Relaxed crystal structures

Li3YP2 (P-3m1), relaxed in r2SCAN+rVV10:
{"group": "P-3m1", "cell": {"a": 4.096, "c": 6.6}, "sites": [["Y", "1a", 0, 0, 0], ["P", "2d", "1/3", "2/3", 0.2528], ["Li", "2d", "1/3", "2/3", 0.6457], ["Li", "1b", 0, 0, 0.5]]}

KLi2YP2 (P-3m1), relaxed in r2SCAN+rVV10:
{"group": "P-3m1", "cell": {"a": 4.198, "c": 8.275}, "sites": [["Y", "1a", 0, 0, 0], ["P", "2d", "1/3", "2/3", 0.1981], ["Li", "2d", "1/3", "2/3", 0.7645], ["K", "1b", 0, 0, 0.5]]}

NaLi2YP2 (P-3m1), relaxed in r2SCAN+rVV10:
{"group": "P-3m1", "cell": {"a": 4.174, "c": 6.931}, "sites": [["Y", "1a", 0, 0, 0], ["P", "2d", "1/3", "2/3", 0.2389], ["Li", "2d", "1/3", "2/3", 0.6744], ["Na", "1b", 0, 0, 0.5]]}

Li4YZnP3 (R3m), relaxed in r2SCAN+rVV10:
{"group": "R3m", "cell": {"a": 4.072, "c": 29.654}, "sites": [["Y", "3a", 0, 0, 0], ["P", "3a", 0, 0, 0.7222], ["P", "3a", 0, 0, 0.4986], ["P", "3a", 0, 0, 0.2777], ["Li", "3a", 0, 0, 0.4128], ["Li", "3a", 0, 0, 0.8137], ["Li", "3a", 0, 0, 0.112], ["Li", "3a", 0, 0, 0.1958], ["Zn", "3a", 0, 0, 0.5796]]}

Li4YMgP3 (R3m), relaxed in r2SCAN+rVV10:
{"group": "R3m", "cell": {"a": 4.131, "c": 30.52}, "sites": [["Y", "3a", 0, 0, 0], ["P", "3a", 0, 0, 0.724], ["P", "3a", 0, 0, 0.4992], ["P", "3a", 0, 0, 0.2834], ["Li", "3a", 0, 0, 0.4112], ["Li", "3a", 0, 0, 0.8082], ["Li", "3a", 0, 0, 0.1047], ["Mg", "3a", 0, 0, 0.2007], ["Li", "3a", 0, 0, 0.5903]]}

Li4LuMgP3 (R3m), relaxed in r2SCAN+rVV10:
{"group": "R3m", "cell": {"a": 4.092, "c": 30.007}, "sites": [["Lu", "3a", 0, 0, 0], ["P", "3a", 0, 0, 0.718], ["P", "3a", 0, 0, 0.4939], ["P", "3a", 0, 0, 0.2796], ["Li", "3a", 0, 0, 0.4093], ["Li", "3a", 0, 0, 0.81], ["Li", "3a", 0, 0, 0.1086], ["Li", "3a", 0, 0, 0.1917], ["Mg", "3a", 0, 0, 0.5788]]}

LiBeP (Pnma), relaxed in r2SCAN+rVV10:
{"group": "Pnma", "cell": {"a": 6.257, "b": 3.64, "c": 6.505}, "sites": [["Li", "4c", 0.0155, 0.25, 0.6755], ["Be", "4c", 0.1447, 0.25, 0.0708], ["P", "4c", 0.7826, 0.25, 0.1085]]}
